Relaxed surfaces of Cs3Al11O18 (P21/m)

Miller indices refer to the conventional cell with roughly a = 9.7 Å, b = 5.6 Å, c = 14.8 Å, beta = 91.7°. A slab's termination, or an adsorbate's site, needn't be the most stable one. Unless it was free, the lattice is the bulk crystal's, which may come from another functional.

A (001) slab (22 Al, 6 Cs and 36 O atoms), relaxed in r2SCAN+rVV10:
64
Lattice="5.5968 0 0 0 9.6888 0 0 0 28.5441" pbc="T T F"
Cs 1.399 7.261 8.213
Cs 4.198 0.058 8.3
Cs 1.399 3.667 8.338
O 4.198 5.802 8.508
O 1.399 0.749 8.593
Al 4.198 5.674 10.2
Al 1.399 0.787 10.292
O 1.399 2.43 11.009
O 0.016 4.838 10.969
O 2.782 4.838 10.969
O 4.198 7.281 11.019
O 2.818 9.673 11.023
O 5.577 9.673 11.023
O 4.198 2.409 11.056
O 1.399 7.267 11.084
Al 4.198 0.798 11.9
Al 0.001 3.242 11.856
Al 2.797 3.242 11.856
Al 1.399 5.63 11.864
Al 2.816 8.07 11.892
Al 5.579 8.07 11.892
O 1.399 4.042 13.026
O 2.886 1.667 13.146
O 5.509 1.667 13.146
O 4.198 3.941 13.132
O 4.198 8.878 13.054
O 0.087 6.5 13.154
O 2.711 6.5 13.154
O 1.399 8.777 13.154
Al 1.399 0.808 13.682
Al 4.198 5.65 13.697
Al 4.198 2.43 14.268
Al 1.399 7.259 14.276
Al 1.399 4.039 14.847
Al 4.198 8.881 14.862
O 4.198 0.912 15.391
O 2.886 3.189 15.39
O 5.509 3.189 15.39
O 1.399 5.748 15.412
O 0.088 8.022 15.399
O 2.711 8.022 15.399
O 1.399 0.811 15.49
O 4.198 5.647 15.518
Al 1.399 8.89 16.644
Al 0.018 1.619 16.652
Al 2.781 1.619 16.652
Al 4.198 4.059 16.68
Al 2.799 6.447 16.688
Al 5.596 6.447 16.688
O 0.019 0.016 17.521
O 2.779 0.016 17.521
O 1.399 2.408 17.525
O 4.198 2.421 17.46
O 1.399 7.279 17.489
O 4.198 7.259 17.535
O 2.815 4.851 17.576
O 5.581 4.851 17.576
Al 1.399 4.015 18.344
Al 4.198 8.902 18.252
O 1.399 3.887 20.037
O 4.198 8.939 19.952
Cs 4.198 6.022 20.206
Cs 1.399 9.631 20.245
Cs 4.198 2.427 20.331

A (111) slab (66 Al, 18 Cs and 108 O atoms), relaxed in r2SCAN+rVV10 with the first 64 atoms held:
192
Lattice="11.1892 0 0 2.1957 15.4671 0 0 0 29.625" pbc="T T F"
Cs 10.56 9.744 12.755
O 7.797 14.838 12.877
O 2.19 14.86 12.877
O 4.996 14.918 13.011
O 10.582 14.92 13.004
Al 6.402 13.466 13.245
Al 9.172 13.477 13.235
Al 11.993 13.498 13.236
Al 3.588 13.503 13.25
Cs 2.146 6.804 13.409
Al 5.597 1.085 13.485
Al 11.19 1.098 13.489
O 1.417 3.87 13.614
O 4.183 3.898 13.621
O 7.007 3.925 13.628
O 9.785 3.877 13.619
O 2.192 12.419 13.707
O 4.985 12.442 13.729
O 7.794 12.365 13.689
O 10.587 12.458 13.739
Cs 8.648 6.608 13.895
Al 2.809 2.793 14.079
Al 8.385 2.816 14.095
O 7.873 9.472 14.441
O 2.153 9.581 14.403
O 1.49 1.307 14.477
O 4.116 1.311 14.479
O 7.077 1.325 14.478
O 9.701 1.312 14.476
Al 11.199 4.289 14.633
Al 5.585 4.374 14.651
Al 8.387 0.002 14.81
Al 4.998 15.465 14.815
Al 7.799 11.093 14.974
Al 2.185 11.178 14.992
O 6.308 14.142 15.147
O 3.684 14.155 15.149
O 9.269 14.156 15.146
O 11.895 14.16 15.148
O 11.232 5.886 15.222
O 5.512 5.995 15.184
Al 5 12.651 15.53
Al 10.576 12.674 15.546
Cs 4.736 8.859 15.73
O 2.797 3.009 15.886
O 8.4 3.025 15.896
O 11.193 3.048 15.918
O 5.591 3.102 15.936
O 6.378 11.542 15.997
O 3.599 11.59 16.006
O 9.202 11.569 16.004
O 11.968 11.597 16.011
Al 2.195 14.369 16.136
Al 7.788 14.383 16.14
Cs 11.238 8.663 16.216
Al 1.392 1.969 16.389
Al 4.213 1.99 16.39
Al 6.983 2.001 16.38
Al 9.797 1.964 16.375
O 2.803 0.547 16.621
O 8.389 0.549 16.614
O 5.588 0.629 16.748
O 11.195 0.607 16.748
Cs 2.825 5.723 16.87
Cs 2.182 11.501 8.184
Cs 5.246 8.116 8.325
O 2.846 1.174 8.437
O 5.636 1.02 8.535
O 11.222 1.042 8.535
O 8.437 1.175 8.452
O 3.577 4.581 8.699
O 9.174 4.649 8.742
O 6.462 5.519 8.927
Al 3.66 15.408 8.86
Al 6.415 15.369 8.865
Al 9.246 15.357 8.863
Al 11.994 15.402 8.877
O 0.918 5.588 8.987
Cs 10.787 8.265 8.956
O 5.014 14.189 8.978
O 10.639 14.162 8.992
Al 2.881 2.885 9.06
Al 8.477 2.906 9.067
O 2.232 14.179 9.125
O 7.827 14.15 9.131
Al 5.297 4.411 9.532
Al 10.909 4.49 9.563
Al 2.526 5.741 9.733
Al 8.032 5.757 9.737
O 4.856 11.259 9.679
O 10.779 11.174 9.832
O 1.294 3.011 9.908
O 6.888 3.001 9.909
O 4.332 2.837 10.094
O 9.929 2.873 10.091
O 3.168 7.297 10.051
O 8.327 7.41 10.061
Al 5.67 1.647 10.299
Al 11.257 1.674 10.297
Al 4.99 12.843 10.288
Al 10.638 12.802 10.323
Cs 7.722 10.587 10.37
O 4.323 0.304 10.693
O 6.962 0.33 10.677
O 9.917 0.326 10.696
O 1.361 0.35 10.675
Al 2.209 14.297 10.979
Al 7.801 14.253 10.96
O 2.71 4.716 11.291
O 5.478 4.688 11.327
O 8.285 4.745 11.302
O 11.078 4.717 11.357
O 3.609 13.239 11.404
O 6.39 13.198 11.389
O 9.212 13.188 11.391
O 12.009 13.226 11.413
Cs 2.915 10.227 11.541
Al 2.838 0.577 11.648
Al 8.427 0.592 11.651
Al 1.332 3.654 11.804
Al 6.926 3.66 11.826
Al 9.702 3.659 11.84
Al 4.114 3.634 11.85
Cs 5.683 7.453 12.016
O 5.656 2.194 12.099
O 11.247 2.199 12.094
O 2.81 2.267 12.214
O 8.391 2.288 12.215
O 4.993 13.179 17.41
O 10.575 13.2 17.411
O 2.138 13.268 17.531
O 7.729 13.274 17.526
Cs 7.702 8.014 17.609
Al 3.682 11.808 17.785
Al 6.459 11.807 17.799
Al 9.271 11.833 17.775
Al 12.053 11.813 17.821
Al 4.958 14.875 17.974
Al 10.547 14.89 17.977
Cs 10.47 5.24 18.084
O 1.376 2.241 18.212
O 9.776 2.228 18.221
O 4.173 2.279 18.234
O 6.995 2.269 18.236
O 2.307 10.75 18.268
O 5.1 10.722 18.323
O 7.907 10.779 18.298
O 10.675 10.751 18.334
Al 11.176 1.171 18.646
Al 5.584 1.214 18.665
O 3.468 15.141 18.929
O 6.423 15.137 18.948
O 9.061 15.163 18.932
O 12.024 15.117 18.95
Al 8.394 2.624 19.337
Al 2.747 2.665 19.302
Cs 5.663 4.88 19.255
Al 2.128 13.793 19.328
Al 7.715 13.82 19.326
O 3.456 12.594 19.534
O 9.053 12.63 19.531
O 5.058 8.057 19.564
O 10.217 8.171 19.574
O 6.496 12.466 19.716
O 12.091 12.456 19.717
O 2.606 4.293 19.793
O 8.529 4.208 19.946
Al 5.353 9.71 19.888
Al 10.859 9.726 19.892
Al 2.476 10.977 20.062
Al 8.088 11.056 20.093
O 5.558 1.317 20.494
O 11.153 1.289 20.5
O 2.746 1.305 20.633
O 8.371 1.278 20.647
O 12.467 9.879 20.638
Al 4.908 12.561 20.558
Al 10.503 12.582 20.565
Al 1.391 0.065 20.748
Cs 2.598 7.202 20.669
O 6.923 9.948 20.698
Al 4.139 0.11 20.762
Al 6.969 0.098 20.76
Al 9.725 0.059 20.765
O 4.211 10.818 20.883
O 9.808 10.886 20.926
O 2.163 14.425 21.09
O 7.749 14.447 21.09
O 4.948 14.292 21.173
O 10.539 14.293 21.188
Cs 8.139 7.351 21.3
Cs 11.202 3.966 21.441

A (100) slab (44 Al, 12 Cs and 72 O atoms), relaxed in r2SCAN+rVV10 with the first 74 atoms held:
128
Lattice="5.5968 0 0 0 14.5852 0 0 0 36.4112" pbc="T T F"
O 1.399 9.008 12.74
Al 1.399 10.717 12.743
Al 4.198 12.378 12.695
O 0.016 3.526 13.204
O 2.783 3.526 13.204
O 2.814 11.522 13.53
O 5.581 11.522 13.53
Al 1.399 2.671 14.038
Al 4.198 4.332 13.99
O 4.198 6.04 13.993
Al 4.198 0.845 14.144
O 4.198 13.614 14.225
O 1.399 13.726 14.323
Cs 4.198 8.96 14.75
O 0.086 1.433 14.968
O 2.712 1.433 14.968
Al 2.8 12.485 15.085
Al 5.595 12.485 15.085
Cs 1.399 6.421 15.464
O 1.399 3.538 15.633
O 4.198 3.616 15.646
Al 1.399 0.346 15.781
O 1.399 11.724 15.949
O 4.198 11.685 15.934
Al 2.815 2.768 16.476
Al 5.58 2.768 16.476
O 0.088 13.848 16.593
O 2.71 13.848 16.593
O 1.399 1.537 17.24
O 4.198 1.644 17.333
Al 4.198 14.421 17.428
Al 1.399 12.639 17.521
Al 4.198 11.035 17.6
O 4.198 9.337 17.719
Cs 4.198 6.391 17.868
O 2.812 3.701 18.038
O 5.583 3.701 18.038
O 0.014 11.81 18.373
O 2.785 11.81 18.373
Cs 1.399 9.121 18.543
O 1.399 6.175 18.692
Al 1.399 4.476 18.811
Al 4.198 2.873 18.89
Al 1.399 1.091 18.984
O 1.399 13.867 19.078
O 4.198 13.975 19.171
O 2.887 1.664 19.818
O 5.508 1.664 19.818
Al 0.017 12.744 19.935
Al 2.781 12.744 19.935
O 1.399 3.827 20.477
O 4.198 3.788 20.462
Al 4.198 0.581 20.631
O 1.399 11.896 20.765
O 4.198 11.973 20.778
Cs 4.198 9.091 20.947
Al 0.002 3.027 21.326
Al 2.797 3.027 21.326
O 2.885 14.079 21.443
O 5.51 14.079 21.443
Cs 1.399 6.552 21.661
O 4.198 1.786 22.088
O 1.399 1.898 22.186
Al 1.399 0.081 22.267
O 1.399 9.472 22.418
Al 1.399 11.18 22.421
Al 4.198 12.841 22.373
O 0.016 3.989 22.882
O 2.783 3.989 22.882
O 2.814 11.985 23.207
O 5.581 11.985 23.207
Al 1.399 3.134 23.716
Al 4.198 4.795 23.668
O 4.198 6.503 23.671
Cs 4.198 5.193 7.398
O 0.119 2.363 8.329
O 2.679 2.363 8.329
O 1.399 5.172 8.448
Al 1.399 3.541 8.858
Al 1.399 0.909 9.313
Al 4.198 2.164 9.272
O 1.399 13.591 9.462
O 4.198 13.473 9.625
O 2.896 1.121 10.344
O 5.5 1.121 10.344
Al 0.039 12.584 10.333
Al 2.76 12.584 10.333
O 1.399 3.265 10.694
O 4.198 3.304 10.703
O 1.399 11.493 10.932
O 4.198 11.538 11.04
Al 4.198 0.105 11.064
Cs 4.198 8.68 11.207
Al 2.802 2.555 11.645
Al 5.594 2.555 11.645
Cs 1.399 6.011 11.746
O 2.883 13.617 11.893
O 5.512 13.617 11.893
O 4.198 1.357 12.468
O 1.399 1.466 12.556
Al 1.399 14.271 12.643
Al 4.198 1.241 23.768
O 4.198 14.046 23.855
O 1.399 14.155 23.943
O 0.084 1.895 24.518
O 2.714 1.895 24.518
Cs 4.198 9.501 24.665
Al 0.003 12.957 24.766
Al 2.795 12.957 24.766
Cs 1.399 6.831 25.204
Al 1.399 0.822 25.348
O 1.399 3.974 25.371
O 4.198 4.018 25.479
O 1.399 12.207 25.708
O 4.198 12.246 25.717
Al 2.837 2.927 26.079
Al 5.558 2.927 26.079
O 0.097 14.391 26.067
O 2.701 14.391 26.067
O 1.399 2.038 26.786
O 4.198 1.92 26.95
Al 4.198 0.017 27.099
Al 1.399 13.347 27.139
Al 4.198 11.971 27.553
O 4.198 10.34 27.963
O 2.918 13.148 28.083
O 5.477 13.148 28.083
Cs 1.399 10.319 29.013

A (20-1) slab (66 Al, 18 Cs and 108 O atoms), relaxed in r2SCAN+rVV10 with the first 64 atoms held:
192
Lattice="5.5968 0 0 0 30.2946 0 0 0 29.4992" pbc="T T F"
O 4.198 27.554 12.849
O 1.399 12.423 12.869
Cs 1.399 4.666 12.98
O 4.198 12.495 12.991
O 1.399 27.629 12.978
Cs 4.198 7.299 13.115
O 0.016 1.848 13.318
O 2.783 1.848 13.318
Al 0.017 11.085 13.323
Al 2.781 11.085 13.323
O 2.812 16.943 13.296
O 5.583 16.943 13.296
Al 2.8 26.21 13.303
Al 5.595 26.21 13.303
Al 1.399 14.167 13.358
Al 4.198 29.301 13.353
Al 1.399 0.77 13.835
O 1.399 10.016 13.838
Al 4.198 15.886 13.839
O 4.198 10.085 13.875
O 1.399 25.212 13.879
O 4.198 25.18 13.853
Cs 4.198 19.546 13.993
Al 4.198 2.36 14.321
O 2.887 14.444 14.331
O 5.508 14.444 14.331
Al 1.399 17.43 14.275
O 0.086 29.595 14.321
O 2.712 29.595 14.321
O 1.399 7.191 14.63
O 1.399 19.078 14.705
Al 1.399 28.305 14.744
Al 4.198 13.158 14.755
O 4.198 22.385 14.794
O 4.198 3.977 14.869
Al 1.399 8.808 15.179
O 2.885 11.868 15.178
O 5.51 11.868 15.178
Al 4.198 24.033 15.224
O 0.088 27.019 15.168
O 2.71 27.019 15.168
Cs 1.399 21.917 15.506
O 1.399 1.083 15.624
O 1.399 16.283 15.647
O 4.198 16.251 15.62
O 4.198 1.152 15.661
Al 4.198 10.398 15.664
Al 1.399 25.577 15.66
Al 1.399 12.162 16.147
Al 4.198 27.296 16.142
Al 2.815 0.084 16.176
Al 5.58 0.084 16.176
O 2.814 9.32 16.181
O 5.581 9.32 16.181
Al 0.002 15.253 16.196
Al 2.797 15.253 16.196
O 0.014 24.52 16.203
O 2.785 24.52 16.203
Cs 1.399 3.869 16.384
Cs 4.198 6.502 16.519
O 4.198 13.834 16.521
O 1.399 28.968 16.508
O 1.399 13.909 16.65
O 4.198 29.04 16.63
Cs 1.399 20.928 8.118
O 4.198 13.728 8.263
Cs 4.198 23.943 8.342
O 1.399 29.151 8.327
O 0.134 2.384 8.38
O 2.664 2.384 8.38
O 1.399 13.67 8.392
O 4.198 28.974 8.445
O 0.018 18.396 8.641
O 2.781 18.396 8.641
Cs 4.198 5.751 8.672
Al 1.399 0.733 8.816
Al 2.803 12.539 8.831
Al 5.592 12.539 8.831
Al 0.039 27.922 8.812
Al 2.759 27.922 8.812
Al 4.198 15.325 8.945
O 1.399 26.694 8.994
O 4.198 11.385 9.065
O 4.198 26.669 9.13
Al 4.198 1.909 9.184
O 1.399 11.396 9.212
Al 1.399 17.559 9.225
Al 1.399 3.352 9.264
O 1.399 5.029 9.462
O 0.114 15.822 9.625
O 2.684 15.822 9.625
Al 4.198 18.852 9.587
O 1.399 23.805 9.738
O 2.896 0.537 9.859
O 5.499 0.537 9.859
Al 1.399 14.529 10.048
O 4.198 8.503 10.169
O 4.198 20.485 10.167
Al 4.198 29.637 10.213
Cs 1.399 7.908 10.338
Al 1.399 25.39 10.381
Al 4.198 10.162 10.489
O 0.07 13.233 10.57
O 2.729 13.233 10.57
O 2.884 28.33 10.637
O 5.511 28.33 10.637
O 1.399 2.455 10.893
O 4.198 2.48 10.916
Al 1.399 11.692 11.022
O 1.399 17.612 11.014
O 4.198 17.644 10.992
Al 4.198 26.859 10.973
Al 2.799 1.462 11.537
Al 5.596 1.462 11.537
O 2.811 10.708 11.517
O 5.584 10.708 11.517
Al 2.812 16.603 11.524
Al 5.583 16.603 11.524
O 2.801 25.793 11.475
O 5.595 25.793 11.475
Al 4.198 13.491 11.554
Al 1.399 28.704 11.557
Cs 1.399 20.426 11.66
O 1.399 15.172 11.834
Cs 4.198 23.015 11.787
O 4.198 0.041 11.942
O 4.198 15.243 11.947
O 1.399 0.116 12.053
O 4.198 11.053 17.446
O 1.399 11.127 17.557
O 1.399 26.22 17.552
Cs 1.399 18.448 17.712
O 4.198 26.291 17.665
Cs 4.198 21.037 17.839
Al 4.198 12.758 17.942
Al 1.399 27.972 17.945
O 0.013 0.46 17.982
O 2.786 0.46 17.982
Al 0.001 9.706 17.963
Al 2.797 9.706 17.963
O 0.002 15.67 18.024
O 2.796 15.67 18.024
Al 0.014 24.86 17.975
Al 2.784 24.86 17.975
Al 1.399 14.604 18.526
O 1.399 23.819 18.507
O 4.198 23.851 18.485
Al 4.198 29.771 18.478
O 1.399 8.688 18.583
O 4.198 8.713 18.607
O 0.085 13.133 18.862
O 2.713 13.133 18.862
O 2.868 28.229 18.929
O 5.527 28.229 18.929
Al 1.399 1.006 19.01
Al 4.198 16.073 19.119
Cs 4.198 3.26 19.162
O 1.399 2.665 19.33
Al 1.399 11.826 19.287
O 1.399 20.978 19.332
Al 4.198 26.934 19.451
O 0.097 10.632 19.64
O 2.701 10.632 19.64
O 4.198 17.658 19.761
Al 1.399 22.611 19.913
O 2.913 25.641 19.874
O 5.483 25.641 19.874
O 4.198 6.139 20.037
Al 4.198 7.816 20.236
Al 1.399 9.26 20.315
Al 4.198 23.904 20.274
O 4.198 30.067 20.288
O 1.399 14.794 20.369
O 1.399 30.078 20.434
O 4.198 14.769 20.505
Al 1.399 26.138 20.554
Al 4.198 10.436 20.683
Al 2.838 13.541 20.687
Al 5.558 13.541 20.687
Al 0.004 28.924 20.668
Al 2.794 28.924 20.668
Cs 1.399 5.417 20.828
O 2.816 23.067 20.858
O 5.579 23.067 20.858
O 2.933 8.785 21.119
O 5.462 8.785 21.119
O 1.399 12.489 21.054
O 4.198 27.793 21.107
O 4.198 12.312 21.172
Cs 1.399 17.519 21.158
O 1.399 27.735 21.236
Cs 4.198 20.535 21.382

A (10-1) slab (44 Al, 12 Cs and 72 O atoms), relaxed in r2SCAN+rVV10 with the first 80 atoms held:
128
Lattice="5.5968 0 0 0 17.1199 0 0 0 35.0824" pbc="T T F"
Cs 4.198 5.081 12.369
O 1.399 4.437 12.926
O 4.198 1.467 13.037
O 1.399 1.491 13.071
O 4.198 16.016 13.246
Al 0.002 0.351 13.32
Al 2.797 0.351 13.32
O 4.198 13.098 13.447
O 1.399 16.053 13.391
Al 2.8 11.681 13.518
Al 5.595 11.681 13.518
O 1.399 13.135 13.591
O 4.198 10.541 13.766
O 1.399 10.564 13.801
O 4.198 7.595 13.911
Al 4.198 14.642 14.407
Cs 1.399 6.95 14.469
Al 4.198 9.063 14.773
O 0.016 0.266 15.147
O 2.783 0.266 15.147
O 0.086 14.661 15.419
O 2.712 14.661 15.419
Al 1.399 16.208 15.351
O 0.088 11.952 15.532
O 2.71 11.952 15.532
Al 1.399 13.305 15.474
Cs 1.399 3.069 15.588
Al 1.399 10.431 15.614
O 0.014 9.266 15.849
O 2.785 9.266 15.849
Al 4.198 0.485 16.251
Cs 4.198 5.567 16.435
Al 4.198 11.953 16.545
O 4.198 1.893 17.219
O 1.399 16.022 17.158
O 4.198 16.079 17.212
O 1.399 13.463 17.352
Al 2.815 14.91 17.417
Al 5.58 14.91 17.417
O 4.198 13.498 17.489
O 1.399 10.564 17.593
Al 0.017 9.152 17.665
Al 2.781 9.152 17.665
O 4.198 10.6 17.73
O 1.399 5.05 17.863
O 1.399 7.984 17.87
O 4.198 8.041 17.925
Al 1.399 12.109 18.538
Cs 1.399 1.376 18.647
Al 1.399 6.457 18.831
O 2.812 14.797 19.234
O 5.583 14.797 19.234
Cs 4.198 3.873 19.494
Al 4.198 13.632 19.468
Al 4.198 10.757 19.608
O 2.887 12.11 19.55
O 5.508 12.11 19.55
Al 4.198 7.854 19.731
O 2.885 9.402 19.664
O 5.51 9.402 19.664
O 2.814 6.677 19.936
O 5.581 6.677 19.936
Al 1.399 14.999 20.309
Cs 4.198 17.112 20.613
Al 1.399 9.42 20.676
O 1.399 16.468 21.171
O 1.399 13.522 21.316
O 4.198 13.498 21.282
O 4.198 10.928 21.491
O 1.399 10.965 21.635
Al 0.002 12.382 21.565
Al 2.797 12.382 21.565
O 4.198 8.009 21.692
Al 2.8 6.592 21.763
Al 5.595 6.592 21.763
O 1.399 8.046 21.836
O 1.399 5.475 22.046
O 4.198 5.452 22.011
O 4.198 2.506 22.156
Cs 1.399 1.862 22.714
Cs 4.434 10.791 8.15
O 1.48 10.363 9.476
O 1.348 13.327 9.486
O 4.138 15.663 9.535
O 1.328 15.862 9.505
O 4.15 13.259 9.624
Al 2.712 14.529 9.629
Al 5.573 14.535 9.64
Al 1.265 0.332 10.497
Al 1.399 11.708 10.492
O 0.478 2.116 10.647
O 3.105 2.847 10.99
O 2.861 0.16 11.3
Al 4.342 1.67 11.268
Cs 3.642 8.934 11.273
Al 4.103 15.897 11.388
O 5.412 17.107 11.425
Al 4.193 12.962 11.457
O 2.828 14.513 11.492
O 5.46 14.479 11.497
O 5.588 11.807 11.645
O 2.788 11.827 11.663
Al 1.608 2.959 11.955
Al 1.352 14.525 12.488
Al 4.245 9.537 22.594
Al 3.989 3.983 23.127
O 0.012 12.248 23.422
O 2.812 12.243 23.434
O 2.766 9.548 23.589
O 0.135 9.585 23.587
Al 1.415 11.099 23.625
O 0.182 6.955 23.657
Al 1.489 8.166 23.694
Al 1.255 5.273 23.814
O 2.734 6.782 23.783
Cs 0.874 15.129 23.811
O 2.491 4.095 24.092
O 5.119 4.827 24.436
Al 4.33 6.61 24.585
Al 4.22 12.355 24.59
Al 0.021 9.533 25.445
O 1.454 8.399 25.548
Al 2.882 9.528 25.451
O 1.445 10.804 25.459
O 4.268 8.2 25.577
O 4.238 10.735 25.596
O 4.276 13.702 25.606
Cs 1.65 13.275 26.936

A (30-1) slab (88 Al, 24 Cs and 144 O atoms), relaxed in r2SCAN+rVV10 with the first 126 atoms held:
256
Lattice="5.5968 0 0 0 44.3609 0 0 0 31.2031" pbc="T T F"
O 1.399 19.702 12.549
Al 4.198 24.684 12.544
O 1.399 10.599 12.639
Cs 1.399 34.88 12.635
O 4.198 10.672 12.668
O 2.887 15.054 12.664
O 5.508 15.054 12.664
Al 1.399 26.266 12.817
Al 2.815 31.094 12.825
Al 5.58 31.094 12.825
O 0.016 2.421 12.979
O 2.783 2.421 12.979
Cs 1.399 22.609 13.047
O 4.198 42.17 12.995
Al 4.198 28.025 13.114
O 1.399 42.258 13.115
Al 4.198 13.82 13.221
O 1.399 29.726 13.303
Al 4.198 43.96 13.312
O 4.198 29.811 13.417
O 0.014 25.271 13.467
O 2.785 25.271 13.467
Al 1.399 1.404 13.607
Al 2.8 40.881 13.588
Al 5.595 40.881 13.588
O 1.399 7.873 13.723
O 2.885 12.582 13.776
O 5.51 12.582 13.776
O 1.399 17.021 13.779
O 4.198 16.986 13.756
Al 4.198 3.036 13.923
Al 1.399 9.539 14.099
O 4.198 39.915 14.242
O 0.086 44.354 14.245
O 2.712 44.354 14.245
O 4.198 4.702 14.298
O 1.399 39.949 14.265
Al 4.198 11.17 14.414
Al 0.002 16.055 14.434
Al 2.797 16.055 14.434
O 1.399 27.125 14.604
O 2.812 31.664 14.554
O 5.583 31.664 14.554
Al 1.399 12.975 14.709
O 4.198 27.209 14.718
Al 1.399 43.116 14.8
O 4.198 14.678 14.906
Al 1.399 28.91 14.907
O 2.814 10.153 15.042
O 5.581 10.153 15.042
O 1.399 14.766 15.026
Cs 4.198 34.326 14.974
Al 0.017 25.841 15.196
Al 2.781 25.841 15.196
Al 4.198 30.67 15.205
O 1.399 1.903 15.353
O 4.198 1.976 15.382
Cs 4.198 22.055 15.387
O 0.088 41.882 15.357
O 2.71 41.882 15.357
Cs 1.399 19.422 15.529
Al 1.399 32.252 15.477
O 4.198 37.234 15.472
Cs 4.198 7.386 15.674
O 1.399 33.936 15.731
Al 4.198 38.917 15.726
Cs 1.399 4.753 15.817
O 1.399 24.833 15.821
O 2.887 29.288 15.846
O 5.508 29.288 15.846
O 4.198 24.906 15.85
Al 2.815 0.967 16.007
Al 5.58 0.967 16.007
Al 1.399 40.499 15.998
O 4.198 12.043 16.177
O 0.016 16.655 16.161
O 2.783 16.655 16.161
Cs 1.399 36.843 16.229
O 1.399 12.131 16.297
Al 4.198 42.259 16.296
Al 4.198 28.054 16.403
Al 4.198 13.833 16.494
O 1.399 43.96 16.485
O 0.014 39.505 16.649
O 2.785 39.505 16.649
O 4.198 44.045 16.599
Al 2.8 10.754 16.769
Al 5.595 10.754 16.769
Al 1.399 15.638 16.789
O 1.399 22.106 16.905
O 4.198 31.22 16.938
O 2.885 26.815 16.958
O 5.51 26.815 16.958
O 1.399 31.255 16.961
Al 4.198 17.27 17.105
Al 1.399 23.773 17.28
O 1.399 9.822 17.447
O 4.198 9.788 17.424
O 0.086 14.227 17.427
O 2.712 14.227 17.427
O 4.198 18.936 17.48
Al 4.198 25.404 17.596
Al 0.002 30.289 17.616
Al 2.797 30.289 17.616
O 2.812 1.537 17.736
O 5.583 1.537 17.736
O 1.399 41.359 17.786
Al 1.399 27.209 17.891
O 4.198 41.443 17.9
Al 1.399 12.989 17.982
O 4.198 28.912 18.088
Al 1.399 43.144 18.089
Cs 4.198 4.199 18.156
O 2.814 24.387 18.224
O 5.581 24.387 18.224
O 1.399 29 18.208
Al 4.198 0.543 18.387
Al 0.017 40.075 18.378
Al 2.781 40.075 18.378
O 0.088 11.755 18.539
O 2.71 11.755 18.539
O 1.399 16.137 18.535
O 4.198 16.21 18.564
Cs 4.198 36.289 18.568
Al 1.399 2.125 18.659
O 4.198 7.107 18.654
Cs 4.198 5.335 7.65
O 0.125 2.35 7.977
O 2.673 2.35 7.977
O 1.399 43.237 8.323
O 4.198 43.084 8.467
Al 1.399 0.767 8.61
Al 1.399 3.406 8.744
O 1.399 5.082 8.657
Al 4.198 1.956 8.853
Cs 4.198 38.074 8.909
Al 0.038 42.072 8.946
Al 2.761 42.072 8.946
Cs 1.399 35.096 9.048
O 1.399 40.875 9.256
O 4.198 40.868 9.397
O 2.894 0.709 9.677
O 5.501 0.709 9.677
O 0.013 32.598 9.773
O 2.785 32.598 9.773
O 4.198 27.94 9.859
O 1.399 27.897 9.99
Al 4.198 43.925 10.162
O 1.399 38.092 10.308
Al 4.198 29.603 10.355
Al 1.399 31.839 10.441
O 1.399 2.73 10.473
O 4.198 2.761 10.495
Al 2.8 26.807 10.543
Al 5.595 26.807 10.543
Al 4.198 33.148 10.675
O 2.881 42.682 10.714
O 5.514 42.682 10.714
Al 1.399 39.735 10.779
O 4.198 25.723 10.957
O 0.108 30.142 11.02
O 2.69 30.142 11.02
O 1.399 25.73 11.06
O 4.198 34.829 11.096
Al 2.801 1.828 11.249
Al 5.595 1.828 11.249
Cs 4.198 20.229 11.249
Al 4.198 41.26 11.21
O 0.034 17.337 11.284
O 2.764 17.337 11.284
O 1.399 12.881 11.48
O 4.198 12.81 11.585
Al 1.399 28.916 11.552
Al 1.399 43.165 11.591
O 4.198 0.467 11.795
O 2.8 40.259 11.819
O 5.595 40.259 11.819
O 1.399 0.555 11.9
Al 1.399 14.641 11.895
Al 4.198 16.755 11.997
Al 0.018 11.77 12.142
Al 2.781 11.77 12.142
Cs 1.399 5.166 12.17
Cs 4.198 7.78 12.223
Al 1.399 18.017 12.172
O 0.083 27.684 12.207
O 2.715 27.684 12.207
O 1.399 32.05 12.214
O 4.198 32.08 12.185
O 4.198 23.008 12.43
Cs 4.198 37.524 12.433
O 1.399 3.8 18.774
Cs 1.399 33.646 18.77
Al 4.198 8.791 19.031
Cs 1.399 19.028 18.98
Cs 4.198 21.642 19.033
O 1.399 39.089 19.018
O 4.198 39.12 18.99
O 2.882 43.485 18.996
O 5.513 43.485 18.996
Al 2.816 15.038 19.061
Al 5.579 15.038 19.061
Al 1.399 10.053 19.206
Al 4.198 12.168 19.308
O 4.198 26.254 19.303
O 1.399 26.341 19.408
O 0.002 30.91 19.384
O 2.797 30.91 19.384
O 1.399 13.999 19.618
Al 4.198 28.004 19.613
O 4.198 13.927 19.723
Al 4.198 42.254 19.651
O 2.833 9.471 19.919
O 5.562 9.471 19.919
Cs 1.399 6.58 19.954
Al 0.002 24.981 19.954
Al 2.796 24.981 19.954
Al 1.399 29.91 19.993
O 4.198 1.078 20.143
O 1.399 36.34 20.107
O 1.399 1.086 20.246
O 2.907 41.028 20.184
O 5.488 41.028 20.184
Al 4.198 31.435 20.424
O 0.083 28.488 20.489
O 2.716 28.488 20.489
Al 1.399 38.021 20.528
Al 0.001 0.002 20.66
Al 2.797 0.002 20.66
O 1.399 24.048 20.708
O 4.198 24.078 20.73
Al 4.198 39.33 20.762
Al 1.399 41.566 20.848
O 4.198 33.078 20.895
Al 1.399 27.244 21.041
O 4.198 43.273 21.213
O 1.399 43.229 21.344
O 2.812 38.571 21.431
O 5.583 38.571 21.431
O 0.095 26.1 21.526
O 2.703 26.1 21.526
O 1.399 30.301 21.806
O 4.198 30.294 21.947
Cs 4.198 36.074 22.155
Al 2.836 29.097 22.257
Al 5.559 29.097 22.257
Cs 1.399 33.096 22.294
Al 1.399 24.853 22.35
O 4.198 21.727 22.546
Al 4.198 23.402 22.459
Al 4.198 26.042 22.593
O 1.399 28.086 22.736
O 4.198 27.932 22.88
O 2.924 24.459 23.226
O 5.472 24.459 23.226
Cs 1.399 21.474 23.553
